Relaxed surfaces of Fe2S3O12 (P21/c)

Miller indices refer to the conventional cell with roughly a = 8.3 Å, b = 8.2 Å, c = 14.1 Å, beta = 125.0°. A slab's termination, or an adsorbate's site, needn't be the most stable one. Unless it was free, the lattice is the bulk crystal's, which may come from another functional.

A (11-1) slab (16 Fe, 96 O and 24 S atoms), relaxed in r2SCAN+U with the first 64 atoms held:
136
Lattice="11.676 0 0 -0.1152 11.9609 0 0 0 28.1643" pbc="T T F"
O 6.685 4.376 11.326
O 0.354 1.75 11.36
O 2.153 5.359 11.544
O 1.115 10.585 11.869
O 9.569 3.216 11.959
O 5.215 6.156 11.964
O 9.609 5.584 12.053
O 2.586 1.695 12.234
Fe 10.344 1.431 12.379
S 5.771 4.857 12.375
O 0.564 6.96 12.355
Fe 10.302 7.419 12.363
O 6.134 8.837 12.433
S 7.557 9.197 12.431
O 10.771 9.334 12.379
O 8.367 7.965 12.514
O 4.665 3.904 12.592
S 1.684 6.081 12.738
Fe 4.521 1.863 12.775
Fe 4.448 7.828 12.783
S 0.01 10.398 12.828
O 10.89 11.628 12.958
O 4.519 11.807 13.048
O 6.46 1.886 13.233
O 8.669 0.961 13.316
O 2.773 6.906 13.281
O 3.628 9.582 13.355
O 6.566 5.024 13.601
O 7.847 10.098 13.565
O 1.262 5.119 13.777
O 11.111 2.3 14.025
S 4.096 10.798 14.04
S 7.58 1.529 14.124
O 0.565 10.027 14.139
O 10.415 7.208 14.387
O 3.829 2.23 14.599
O 5.11 7.304 14.563
O 8.048 2.745 14.809
O 3.007 11.367 14.848
O 8.903 5.422 14.883
O 5.216 10.442 14.931
O 7.157 0.52 15.117
O 0.786 0.699 15.207
S -0.01 1.93 15.336
Fe 7.228 4.499 15.381
S 9.992 6.247 15.426
Fe 7.155 10.465 15.39
O 3.309 4.362 15.65
O 7.011 8.423 15.573
S 4.119 3.131 15.733
O 5.542 3.491 15.731
O 0.905 2.993 15.785
Fe 1.374 4.908 15.801
O 11.112 5.367 15.81
S 5.905 7.471 15.789
Fe 1.332 10.897 15.786
O 9.09 10.632 15.931
O 2.067 6.743 16.112
O 6.461 6.172 16.2
O 2.107 9.111 16.205
O 10.561 1.742 16.295
O 9.523 6.969 16.62
O 4.991 7.952 16.839
O 11.322 10.578 16.805
O 4.295 5.133 6.747
S 4.38 4.501 8.017
O 10.958 7.975 8.031
O 4.39 3.072 8.108
O 10.297 1.068 8.417
O 3.876 8.239 8.522
O 5.725 5.019 8.695
O 5.774 0.289 8.93
O 3.295 5.072 8.946
O 8.702 11.173 8.937
O 0.711 6.405 9.186
S 11.56 7.666 9.28
S 10.022 0.046 9.368
O 6.983 2.291 9.46
Fe 7.125 4.177 9.518
O 11.06 11.047 9.519
O 0.871 8.713 9.733
S 4.085 9.039 9.675
O 5.504 9.578 9.713
O 3.18 10.245 9.732
Fe 6.984 10.781 9.73
Fe 1.627 4.853 9.795
Fe 1.258 10.593 9.947
S 6.115 1.214 10.021
O 8.995 4.506 9.956
O 2.038 0.565 10.12
O 2.062 2.943 10.184
O 10.536 7.488 10.354
O 9.67 0.564 10.719
O 11.275 4.407 10.69
O 4.984 1.787 10.758
O 3.876 8.283 10.946
O 6.934 0.376 10.95
S 1.766 1.734 10.976
S 9.901 4.429 11.16
O 7.923 9.876 11.179
O 3.753 2.451 16.986
S 1.775 7.899 17.004
O 7.8 4.045 17.218
S 9.91 10.594 17.188
O 4.742 11.952 17.214
O 6.692 10.541 17.406
O 2.006 11.763 17.445
O 0.401 7.921 17.474
O 1.14 4.84 17.81
O 9.614 9.384 17.981
O 9.638 11.763 18.044
S 5.561 11.114 18.144
Fe 10.418 1.735 18.217
O 2.681 7.821 18.209
Fe 4.692 1.547 18.435
O 8.496 2.083 18.433
O 10.805 3.614 18.431
Fe 10.049 7.475 18.37
O 6.172 2.75 18.451
S 7.591 3.288 18.49
O 0.616 1.281 18.645
Fe 4.551 8.15 18.647
O 4.693 10.036 18.704
S 1.77 0.32 18.796
S 0.116 4.661 18.885
O 10.965 5.922 18.978
O 6.017 0.078 19.234
O 2.974 1.154 19.227
O 8.381 7.256 19.218
O 5.951 7.309 19.469
O 7.8 4.088 19.642
O 1.379 11.259 19.748
O 0.718 4.352 20.133
S 7.296 7.826 20.147
O 7.286 9.256 20.057
O 7.381 7.195 21.418

A (12-1) slab (24 Fe, 144 O and 36 S atoms, net moment 0.9 μB), relaxed in r2SCAN+U with the first 100 atoms held:
204
Lattice="11.676 0 0 -0.2305 18.7371 0 0 0 28.3685" pbc="T T F"
O 2.037 11.383 11.406
O 0.565 3.643 11.539
Fe 4.406 7.677 11.457
Fe 1.144 16.999 11.481
O 10.882 17.431 11.636
S 9.761 18.387 11.553
S 4.096 4.406 11.692
O 8.554 6.649 11.683
O 3.558 14.247 11.781
O 6.344 7.552 11.899
O 4.55 9.67 11.935
S 5.655 10.642 12.034
O 9.494 11.434 11.96
O 5.1 12.004 12.059
S 5.905 0.694 12.288
O 6.23 18.069 12.262
O 7.011 1.666 12.386
O 5.216 3.784 12.422
O 1.837 18.639 12.361
O 7.773 15.826 12.54
O 3.007 4.687 12.639
S 7.465 6.93 12.63
O 0.449 12.642 12.685
O 10.996 7.692 12.782
S 1.569 11.686 12.769
Fe 10.187 13.074 12.84
Fe 7.155 3.659 12.864
O 9.293 18.69 12.915
O 2.107 2.116 13.205
O 7.042 5.657 13.249
O 6.451 10.409 13.249
O 8.251 13.543 13.158
O 3.713 7.442 13.303
O 4.991 0.815 13.436
O 9.09 3.645 13.43
Fe 1.332 3.942 13.377
O 0.671 5.798 13.391
O 1.146 10.443 13.446
Fe 4.333 13.328 13.369
O 6.019 14.395 13.358
O 1 16.232 13.382
O 2.658 12.295 13.547
S 7.442 14.737 13.472
O 10.656 14.884 13.466
S 1.777 0.726 13.552
O 7.933 7.864 13.667
O 0.354 0.62 13.896
S 11.551 6.923 13.906
O 11.322 3.315 14.241
S -0.105 15.749 14.231
O 3.513 14.808 14.471
S 9.899 3.209 14.585
O 8.788 10.377 14.591
O 2.586 0.289 14.707
O 6.685 3.119 14.702
O 0.79 7.788 14.671
S 4.004 7.935 14.665
O 10.299 12.228 14.691
O 10.775 16.874 14.746
O 10.445 6.439 14.755
O 5.427 8.276 14.779
Fe 7.113 9.344 14.769
O 7.732 15.229 14.834
Fe 10.113 18.729 14.76
O 9.569 1.819 14.932
O 4.994 12.263 14.888
O 4.404 17.014 14.889
O 3.194 9.129 14.98
O 2.153 3.982 15.222
Fe 4.521 0.276 15.273
Fe 1.259 9.598 15.297
S 9.877 10.986 15.369
O 0.45 14.979 15.355
O 10.997 10.03 15.452
S 3.981 15.742 15.508
O 8.438 17.985 15.498
O 3.673 6.846 15.597
O 6.46 0.151 15.715
O 4.665 2.268 15.751
S 5.771 3.241 15.85
O 9.609 4.033 15.776
O 5.215 4.603 15.875
O 6.345 10.668 16.078
S 5.79 12.03 16.104
O 1.952 11.237 16.177
O 6.896 13.002 16.202
O 5.101 15.119 16.238
O 7.888 8.425 16.356
S 7.349 18.266 16.446
O 0.564 5.241 16.501
O 2.892 16.022 16.455
O 11.111 0.291 16.598
S 1.684 4.285 16.584
Fe 10.302 5.673 16.656
O 9.408 11.289 16.731
Fe 7.039 14.995 16.68
O 8.367 6.142 16.973
O 1.992 13.452 17.021
O 6.566 3.008 17.065
O 6.927 16.993 17.065
O 5.531 17.334 7.127
O 1.826 18.653 7.524
O 7.349 0.356 7.591
S 5.973 18.344 8.05
O 1.894 7.549 8.274
O 5.048 0.543 8.354
O 0.293 1.147 8.616
O 7.811 4.516 8.69
S 1.618 0.392 8.784
O 10.792 15.06 8.957
O 1.761 9.785 9.136
O 2.568 1.398 9.402
Fe 10.484 1.996 9.406
O 8.594 2.309 9.359
O 6.233 2.827 9.441
O 11.145 3.75 9.434
O 6.306 17.693 9.386
S 1.691 8.298 9.457
O 0.56 13.189 9.501
O 3.571 15.014 9.484
Fe 4.47 1.88 9.586
S 7.585 3.432 9.582
O 9.021 11.136 9.573
Fe 1.013 11.404 9.794
O 1.131 18.061 9.779
O 1.361 5.223 9.859
S 11.405 14.368 10.032
O 0.369 8.05 10.123
S 0.222 4.599 10.433
O 2.761 8.05 10.5
O 11.201 10.635 10.521
O 3.691 3.493 10.613
S 9.696 10.644 10.714
O 8.674 17.836 10.738
O 0.704 15.185 10.811
S 3.858 15.36 10.832
O 10.863 5.58 10.909
O 6.506 10.503 10.887
O 10.483 0.933 10.983
O 7.753 3.864 11.013
Fe 10.352 7.463 11.017
O 9.409 9.189 10.998
O 10.393 13.801 10.976
O 5.334 15.673 11.022
Fe 6.842 16.822 10.96
O 5.069 0.876 11.097
O 4.505 5.709 11.103
O 3.105 16.56 11.324
O 1.17 3.002 17.147
O 6.121 6.953 17.091
Fe 1.091 15.26 17.084
O 3.954 0.111 17.181
Fe 4.445 5.864 17.204
S 7.532 7.311 17.229
O 1.06 8.867 17.188
O 0.611 17.128 17.233
O 10.735 7.488 17.301
O 4.942 12.178 17.311
O 2.772 4.772 17.435
S 1.679 12.043 17.391
O 7.999 0.456 17.52
O 8.688 14.661 17.624
S 11.24 18.099 17.707
O 0.295 11.908 17.839
O 4.862 9.153 18.049
O 11.094 14.678 17.971
S 0.028 8.298 18.105
O 10.118 17.473 18.309
O 10.318 4.623 18.367
O 3.449 7.21 18.356
Fe 7.243 2.027 18.53
Fe 10.091 11.169 18.498
O 2.579 11.645 18.502
S 4.114 0.541 18.603
O 7.789 7.782 18.626
O 10.871 9.457 18.632
O 0.558 0.219 18.698
Fe 1.226 1.958 18.723
O 9.161 2.519 18.736
S 9.782 14.441 18.66
O 5.477 1.128 18.782
O 3.125 1.694 18.834
O 5.297 4.969 18.753
Fe 4.416 10.952 18.752
S 4.079 8.342 19.038
O 9.738 12.98 19.002
O 0.6 7.573 19.185
O 8.343 10.612 19.285
S 10.088 3.54 19.357
O 11.426 2.825 19.544
O 3.63 18.209 19.507
O 3.192 9.273 19.712
O 6.771 3.4 19.833
O 9.584 15.224 19.822
O 6.024 10.965 19.889
S 5.887 4.579 20.068
O 5.02 7.755 20.056
Fe 6.87 7.556 20.253
S 7.39 10.66 20.434
O 6.862 5.689 20.475
O 9.63 4.022 20.612
O 7.333 9.231 20.985
O 4.915 4.359 21.077
O 7.77 11.557 21.465

A (12-2) slab (24 Fe, 144 O and 36 S atoms), relaxed in r2SCAN+U with the first 86 atoms held:
204
Lattice="14.4351 0 0 4.6399 15.9745 0 0 0 27.1243" pbc="T T F"
O 2.296 1.263 11.306
O 15.119 5.873 11.26
O 17.439 13.887 11.302
O 4.5 3.644 11.417
O 8.121 6.974 11.417
O 5.214 14.803 11.437
Fe 11.965 14.055 11.51
O 14.459 8.69 11.662
S 18.222 15.065 11.701
O 9.514 1.604 11.842
S 10.39 11.204 11.803
Fe 16.648 12.214 11.994
O 1.417 3.32 12.087
O 5.037 6.651 12.087
O 8.963 11.466 12.067
O 8.853 4.422 12.244
O 7.241 9.032 12.198
O 11.173 12.382 12.202
S 1.951 2.022 12.525
Fe 14.328 4.539 12.484
O 10.604 6.683 12.528
O 15.821 10.479 12.531
O 7.757 14.93 12.545
O 10.861 10.041 12.583
O 12.84 5.813 12.695
Fe 7.199 10.92 12.814
O 13.453 13.709 12.754
O 10.827 15.105 12.806
O 5.894 1.527 12.919
S 14.804 9.475 12.865
O 6.643 4.157 13.132
O 18.045 15.319 13.141
O 0.934 1.295 13.294
Fe 4.879 3.25 13.312
O 3.737 12.059 13.267
O 6.82 12.803 13.257
O 3.142 2.228 13.374
S 11.749 6.475 13.428
O 13.613 10.157 13.411
O 14.974 15.482 13.41
S 8.07 4.286 13.481
S 4.532 6.496 13.461
O 15.689 13.19 13.472
S 6.365 0.329 13.643
O 4.101 5.108 13.714
O 3.386 7.4 13.652
O 5.462 10.432 13.714
S 7.326 14.115 13.697
S 14.543 14.093 13.663
Fe 9.556 1.365 13.813
O 11.293 2.387 13.751
O 13.501 3.32 13.831
O 12.255 7.786 13.868
O 15.338 8.53 13.858
O 7.792 0.458 13.993
O 15.466 5.271 13.984
O 8.541 3.088 14.205
O 8.248 5.484 14.318
Fe 11.876 9.67 14.31
S 4.271 11.115 14.259
O 5.622 6.881 14.371
O 6.235 14.777 14.429
O 8.214 10.548 14.542
Fe 0.107 0.076 14.64
S 12.484 2.593 14.599
O 11.318 5.66 14.58
O 3.254 10.111 14.594
O 8.471 13.906 14.596
O 5.582 0.193 14.88
O 7.902 8.207 14.922
O 11.834 11.558 14.926
O 13.018 1.295 15.037
O 14.038 13.938 15.038
Fe 16.862 8.376 15.13
O 10.112 9.123 15.057
O 4.921 3.011 15.283
S 8.685 9.386 15.322
S 15.288 5.524 15.423
O 4.616 11.899 15.462
Fe 7.11 6.534 15.614
O 9.935 0.971 15.707
O 13.861 5.786 15.687
O 10.954 13.615 15.708
O 12.139 3.352 15.819
O 16.071 6.703 15.823
O 18.391 14.716 15.864
O 9.473 4.982 6.904
O 11.527 7.273 7.162
O 7.821 3.49 7.849
O 7.343 5.881 7.766
S 8.329 4.87 7.897
O 10.372 9.234 8.003
O 9.536 14.609 7.982
Fe 10.904 5.601 8.076
S 11.386 8.186 8.337
O 14.544 12.384 8.435
O 12.628 8.81 8.72
O 4.062 9.901 8.663
O 12.316 4.63 8.784
O 7.884 11.525 8.921
O 5.619 12.376 8.925
O 6.12 0.462 8.983
O 15.504 4.948 9.016
Fe 6.919 2.177 9.11
O 4.962 2.995 9.097
Fe 9.225 10.312 9.143
O 9.196 5.093 9.188
S 9.82 15.267 9.212
O 14.79 7.235 9.316
O 10.843 7.257 9.39
O 16.237 9.664 9.441
O 8.652 1.642 9.635
O 11.549 2.532 9.723
O 5.053 5.33 9.75
Fe 14.473 9.104 9.776
S 3.239 9.949 9.823
S 6.75 12.201 9.753
S 14.118 12.255 9.785
O 8.591 15.863 9.848
S 15.587 6.08 9.867
O 2.584 6.565 9.983
S 12.108 3.782 10.074
O 8.468 8.914 10.111
O 13.683 10.822 10.087
O 12.915 13.086 10.083
S 5.269 3.943 10.187
O 6.272 7.992 10.191
O 7.383 13.461 10.212
O 10.45 14.365 10.211
O 14.898 15.883 10.219
O 10.571 10.921 10.348
O 6.732 3.683 10.44
Fe 4.338 7.123 10.386
O 3.261 11.215 10.57
S 9.181 0.692 10.697
O 13.371 3.749 10.806
O 3.66 8.874 10.811
O 15.157 12.591 10.785
Fe 6.987 15.308 10.823
O 13.187 0.236 10.941
O 11.17 4.654 10.878
O 6.516 11.303 10.921
S 7.468 8.224 10.987
Fe 9.626 5.71 11.126
O 12.631 15.869 11.117
O 6.444 4.721 16.007
Fe 9.449 14.88 15.999
S 11.607 12.366 16.138
O 15.683 4.379 16.184
O 12.559 9.287 16.203
O 7.905 15.935 16.246
O 1.064 0.866 16.318
Fe 12.088 5.282 16.302
O 3.918 7.998 16.339
O 15.415 11.715 16.314
S 5.254 3.923 16.427
O 15.814 9.374 16.554
O 7.703 0.933 16.685
Fe 14.737 13.467 16.738
O 8.504 9.668 16.776
S 9.166 0.672 16.937
O 4.177 4.706 16.906
O 8.625 6.224 16.913
O 11.692 7.129 16.912
O 12.803 12.598 16.933
S 2.327 0.833 17.05
O 6.16 7.503 17.041
O 5.392 9.768 17.037
O 10.607 11.676 17.013
O 16.491 14.025 17.141
O 10.484 4.727 17.276
S 4.957 8.335 17.34
S 15.836 10.641 17.301
Fe 4.602 11.485 17.348
S 17.923 14.509 17.258
O 2.886 2.083 17.401
S 12.325 8.389 17.371
O 14.022 15.259 17.374
O 5.783 2.973 17.489
O 17.273 10.925 17.683
O 8.232 13.333 17.734
O 4.285 13.355 17.809
S 9.255 5.323 17.913
O 9.879 15.497 17.936
O 9.473 1.62 18.027
Fe 7.517 2.438 18.015
Fe 9.85 10.278 17.981
O 8.315 4.153 18.141
O 18.006 15.642 18.108
O 13.456 8.213 18.199
O 11.191 9.064 18.203
O 6.759 15.959 18.34
O 6.447 11.78 18.404
O 15.013 10.689 18.462
O 4.531 8.206 18.689
S 7.689 12.403 18.787
Fe 8.171 14.988 19.049
O 9.539 5.981 19.142
O 8.703 11.355 19.121
S 10.746 15.72 19.227
O 6.614 1.125 19.276
O 11.732 14.709 19.359
O 7.549 13.316 19.962
O 9.602 15.608 20.22

A (21-3) slab (24 Fe, 144 O and 36 S atoms, net moment 4 μB), relaxed in r2SCAN+U with the first 76 atoms held:
204
Lattice="14.4932 0 0 -4.4125 16.2057 0 0 0 25.7031" pbc="T T F"
O 5.533 4.367 10.728
Fe 8.876 9.49 10.789
O 11.168 2.895 11.02
O -2.453 14.828 10.962
O -0.995 8.973 11.129
O 8.214 13.246 11.187
Fe 1.298 2.378 11.36
O 4.64 7.501 11.421
O 11.005 5.234 11.51
O 8.914 7.618 11.468
O 4.467 13.8 11.525
O 6.711 0.687 11.557
Fe -0.564 10.883 11.601
O 9.095 1.02 11.68
S -0.931 7.628 11.721
O -0.243 12.862 11.841
O 10.519 9.802 11.92
O 11.948 0.482 12.047
O 7.633 2.89 12.025
S 0.934 13.739 11.953
O 7.835 5.606 12.106
O 1.32 0.602 12.211
S 7.796 1.436 12.223
O 5.666 11.272 12.192
S -3.028 15.338 12.221
O 7.802 10.189 12.319
Fe 3.813 12.052 12.342
O 2.965 2.916 12.354
O 10.091 14.844 12.413
O 12.356 7.401 12.539
O 0.287 7.504 12.537
O 2.052 12.965 12.524
Fe 6.369 4.357 12.587
S 8.452 6.842 12.629
O 10.254 12.068 12.656
S 4.32 7.012 12.777
O -2.1 11.003 12.838
O 0.632 14.869 12.845
O 0.135 2.934 12.858
O 2.867 6.8 12.865
S 10.941 10.791 12.926
O 5.006 5.735 13.047
S 6.808 10.96 13.074
Fe 8.891 13.446 13.117
O -1.285 4.837 13.179
O 0.48 10.299 13.166
O 2.904 10.402 13.164
O 5.17 2.959 13.29
O -2.198 14.887 13.349
Fe 11.448 5.751 13.361
O 7.458 7.614 13.385
S 11.877 0.161 13.48
O 3.86 0.995 13.492
S 3.795 2.465 13.482
O 9.594 6.531 13.511
O 7.425 12.197 13.597
O 7.724 1.115 13.656
S -0.167 4.063 13.75
O 7.627 14.913 13.678
O 4.742 8.001 13.783
O 1.01 4.941 13.862
O 10.578 0.577 14.023
S 1.698 10.175 13.982
O 12.962 0.91 14.146
Fe 1.331 6.92 14.102
O 10.794 4.003 14.179
O 6.347 10.185 14.235
O 4.255 12.569 14.193
O 10.62 10.301 14.282
Fe -0.531 15.424 14.343
O 7.046 4.557 14.516
O 1.762 8.83 14.574
O 3.22 2.974 14.741
O 4.092 14.908 14.683
Fe 6.385 8.313 14.915
O 9.727 13.436 14.975
O 8.551 0.917 6.896
O 10.281 8.331 6.856
O 3.687 1.748 7.735
O 8.351 3.182 7.714
O 6.97 7.947 7.732
O -0.399 1.732 7.934
O 6.403 10.283 7.888
O -0.731 11.244 7.888
O -2.979 11.063 7.994
S 8.426 1.7 8.072
S 10.394 7.711 8.123
O 9.661 6.379 8.15
O 2.36 4.339 8.326
O 5.522 3.81 8.363
O 11.856 7.309 8.388
O -1.878 15.956 8.4
Fe 8.55 4.901 8.477
O 0.172 5.318 8.536
O 2.457 10.72 8.485
Fe 6.221 12.04 8.516
O -1.974 13.243 8.483
S 6.401 8.94 8.576
S -1.871 11.775 8.653
O 7.174 1.395 8.848
O 7.873 13.066 8.818
S 3.313 0.97 8.852
O 4.953 8.698 8.904
O 9.593 1.572 8.992
Fe -1.504 5.963 9.017
O 4.654 5.936 9.11
S 13.733 1.106 9.157
S 1.517 5.015 9.242
O 6.997 5.541 9.235
O 4.917 13.246 9.209
Fe -3.108 14.742 9.16
O 12.252 0.912 9.274
O 11.771 4.513 9.344
S 5.632 4.844 9.325
O 9.979 8.533 9.271
O 9.881 15.91 9.273
O 4.521 0.394 9.584
O 2.023 6.371 9.666
Fe 3.669 7.489 9.724
O 10.117 13.271 9.653
O 3.608 15.149 9.657
O 2.508 1.655 9.888
O 7.114 9.107 9.883
S 2.35 10.452 9.88
S 8.789 12.727 9.928
Fe 1.909 16.133 9.858
O 9.463 4.226 10.015
O 8.931 11.254 9.965
O -1.805 11.452 10.087
O 2.498 8.992 10.205
S 4.728 14.347 10.173
O 5.94 15.184 10.223
O -0.337 1.859 10.371
O 1.033 10.869 10.447
Fe 10.734 0.944 10.466
S 10.856 4.202 10.489
O 1.197 4.261 10.486
O 3.419 11.204 10.632
O 1.292 14.289 10.631
O -0.851 6.609 10.654
O 1.618 11.194 15.049
O -0.525 3.514 15.072
O 11.841 6.599 15.071
Fe 8.939 0.653 15.237
O -0.43 13.541 15.217
S 4.404 13.601 15.215
O -0.266 6.934 15.256
O 1.104 15.943 15.332
O 9.32 2.619 15.481
S 10.532 3.456 15.53
O -1.73 8.811 15.498
O 2.572 6.351 15.616
O 6.329 6.549 15.738
O 5.798 13.576 15.688
Fe 13.351 1.669 15.845
S 6.471 5.076 15.775
S -1.583 7.351 15.824
O 8.146 8.696 15.82
O -1.741 16.148 15.815
O 11.653 2.654 16.046
O 5.144 4.532 16.05
Fe 11.592 10.314 15.979
O -1.256 11.432 16.037
O 0.659 1.204 16.119
O 7.421 0.685 16.429
O 5.379 1.893 16.43
O 5.282 9.27 16.433
S 9.628 12.959 16.378
O 3.489 13.29 16.359
S 5.94 0.491 16.546
Fe 3.875 3.061 16.543
O 10.343 4.557 16.494
O 8.263 12.262 16.468
S -0.75 12.788 16.462
O 10.606 11.866 16.593
O 10.08 0.025 16.711
Fe 2.271 11.84 16.686
O 10.308 9.105 16.799
O 12.499 0.202 16.855
S 1.866 0.627 16.851
O 7.387 4.737 16.885
S 2.638 6.028 17.05
S 8.859 8.863 17.127
O 2.741 4.56 17.22
Fe 9.04 5.763 17.187
O -1.69 7.083 17.218
O 0.596 12.485 17.167
Fe 6.71 12.901 17.226
O 2.645 1.846 17.303
O 3.404 10.494 17.316
O 9.739 13.992 17.34
O -1.593 13.464 17.377
S 4.867 10.092 17.58
O 5.599 11.424 17.553
S 6.835 16.103 17.631
O 3.747 6.74 17.709
O 1.498 6.559 17.815
O 8.858 7.52 17.815
O 1.166 16.07 17.769
O 8.291 9.856 17.971
O 6.909 14.62 17.989
O -2.919 16.055 17.969
O 11.122 0.68 18.807
O 4.98 9.472 18.847

A (120) slab (24 Fe, 144 O and 36 S atoms), relaxed in r2SCAN+U with the first 84 atoms held:
204
Lattice="14.2475 0 0 -4.701 16.1244 0 0 0 26.6361" pbc="T T F"
O 5.829 0.878 11.089
O 12.624 3.029 11.111
O -2.694 14.59 11.097
O -0.061 12.788 11.208
Fe 9.43 9.582 11.273
O 3.479 9.155 11.431
O 7.257 4.329 11.458
S 10.962 6.703 11.52
S 3.358 10.625 11.482
O 7.062 12.999 11.544
O 10.841 8.173 11.572
Fe 4.89 7.746 11.73
O 0.134 4.54 11.794
O 13.192 0.326 11.913
O 2.767 2.738 11.906
O 1.696 14.299 11.892
O 12.264 6.309 12.072
O -0.293 9.946 12.057
Fe 7.241 -0.001 12.229
O 6.28 6.394 12.184
O 9.879 6.084 12.298
O 10.608 10.78 12.331
S 0.526 13.519 12.343
O 10.627 1.268 12.371
O 6.044 9.16 12.478
S 6.67 5.036 12.608
Fe -0.058 6.386 12.591
O 8.264 1.706 12.736
O 2.716 0.548 12.898
O 1.885 6.412 12.947
O 3.484 11.118 12.869
O -0.465 14.447 12.906
O 9.89 3.448 13.034
O 8.406 9.299 13.031
S 2.516 1.985 13.144
O 5.5 4.291 13.116
Fe -2.409 14.757 13.083
S 9.64 2.006 13.178
O -2.683 12.786 13.154
O 9.18 12.485 13.259
O 3.929 15.128 13.252
S 8.612 15.86 13.261
S 10.481 11.817 13.375
O 0.916 12.549 13.384
O -4.334 15.192 13.377
O 4.047 7.261 13.52
S -0.094 9.547 13.459
S 7.03 9.568 13.492
O 7.528 14.891 13.482
O 1.141 2.253 13.605
O -0.344 8.104 13.602
Fe 7.254 12.919 13.553
O 7.661 5.141 13.689
O 6.831 11.004 13.738
O 5.311 13.229 13.73
O 6.062 0.434 13.767
O 1.282 9.846 13.9
Fe 9.605 5.167 14.045
S 2.877 6.516 14.028
O 3.503 2.392 14.158
O 13.186 0.772 14.305
O -0.332 5.468 14.338
O -1.08 10.285 14.265
S 4.319 14.158 14.293
Fe 2.306 11.554 14.407
O 3.267 5.159 14.452
O 9.839 1.606 14.579
O 11.53 5.243 14.564
O 6.78 8.814 14.73
O 10.602 11.226 14.723
O 3.149 13.378 14.745
O 9.413 7.012 14.842
Fe 4.656 3.806 14.906
O 12.953 3.379 15.064
S 12.832 4.849 15.116
O -2.217 14.677 15.092
S 6.189 0.927 15.154
O 6.068 2.397 15.205
O 2.289 7.223 15.178
Fe 0.117 1.97 15.363
O 4.907 14.889 15.428
O 11.17 8.523 15.525
O 3.717 10.674 15.547
O 7.54 13.087 15.539
O 11.975 0.272 6.99
O 9.648 2.575 7.306
O 0.049 0.836 7.626
O -2.298 9.933 7.776
S 13.084 0.117 7.864
O 8.713 14.707 7.928
O -3.466 12.009 8.143
O 11.172 4.235 8.172
O 3.841 6.209 8.306
O 7.443 8.561 8.262
O 4.496 15.908 8.325
S 10.02 3.257 8.486
Fe 10.065 13.689 8.642
O 6.055 0.394 8.683
O 1.249 7.281 8.665
O -2.674 14.766 8.73
S -2.804 10.799 8.777
Fe 12.147 5.655 8.885
O -1.17 7.319 8.906
O 8.959 4.13 9.059
O 12.647 0.399 9.323
O 7.44 6.353 9.27
O 6.897 12.425 9.284
O 0.124 9.282 9.432
O 4.443 2.023 9.502
O 6.799 2.503 9.535
O -0.671 4.632 9.548
S 3.928 5.486 9.522
S 0.183 7.777 9.453
S 7.262 7.826 9.466
O 3.752 13.856 9.484
O 10.494 2.366 9.595
O 2.84 4.427 9.636
Fe 7.093 4.445 9.554
O 5.207 4.707 9.629
O 10.418 10.173 9.644
S 4.326 15.284 9.576
S 5.811 1.388 9.665
O -1.716 11.365 9.678
O 2.108 0.64 10.028
Fe 2.698 2.533 10.007
O -0.654 15.259 9.953
S -2.065 15.377 9.977
O 10.815 6.202 10.13
O 5.904 8.065 10.051
O 0.615 2.75 10.219
O 9.095 13.008 10.232
Fe 5.256 12.975 10.273
O 5.641 14.927 10.296
S 7.829 12.308 10.435
O 8.292 8.196 10.513
Fe 0.005 10.906 10.462
O 3.551 16.063 10.552
Fe 11.778 1.304 10.683
S -0.366 3.713 10.69
O 4.491 11.269 10.729
O 3.811 6.324 10.759
O 8.012 10.919 10.8
O 0.243 7.365 10.883
O 2.089 11.036 10.859
O 7.457 0.516 15.777
O 1.534 0.633 15.836
O 9.304 4.187 15.753
O 5.056 0.284 15.907
O 5.736 5.228 15.877
S 9.912 7.839 15.946
Fe -2.231 10.248 15.953
O 1.254 3.356 16.123
O 1.294 11.613 16.084
Fe 9.541 0.646 16.174
S -2.984 15.368 16.201
O -0.796 12.75 16.34
O 8.931 8.802 16.417
O -4.25 14.668 16.404
Fe -0.411 14.701 16.363
O -1.268 5.35 16.506
O 3.643 3.488 16.585
Fe 6.849 9.019 16.629
O 7.438 10.912 16.608
S 6.91 12.3 16.659
O 5.5 12.418 16.683
O 11.262 0.188 16.958
O 13.376 1.379 16.992
O 4.34 6.845 17.007
O 6.707 7.125 17
O -0.948 9.186 17.041
S 3.735 10.164 16.971
S 5.619 6.066 17.114
O 10.218 6.92 17.088
Fe 2.453 7.107 17.082
O 2.747 9.049 17.101
O 5.103 9.529 17.134
S 0.519 12.393 17.06
O 9.422 2.271 17.204
S 2.285 3.727 17.17
S 9.364 3.776 17.183
O 1.093 13.821 17.153
O -3.101 11.153 17.313
O 2.106 5.199 17.366
O -2.051 15.252 17.352
O 0.587 7.422 17.577
O 10.716 4.233 17.73
Fe 11.647 5.897 17.751
S 12.351 0.753 17.859
O 7.519 12.911 17.906
O 8.297 4.271 17.971
O 3.491 11.158 17.953
Fe 9.028 13.987 17.994
S -0.473 8.296 18.15
O 5.706 5.343 18.33
O 0.349 11.768 18.311
O 2.103 2.991 18.374
O -1.625 7.317 18.464
O 8.311 15.668 18.493
O 10.38 12.97 18.708
S 10.71 11.435 18.772
O 11.845 1.62 18.861
O 9.497 10.716 19.01
O -0.101 8.977 19.33
O -2.429 11.28 19.647
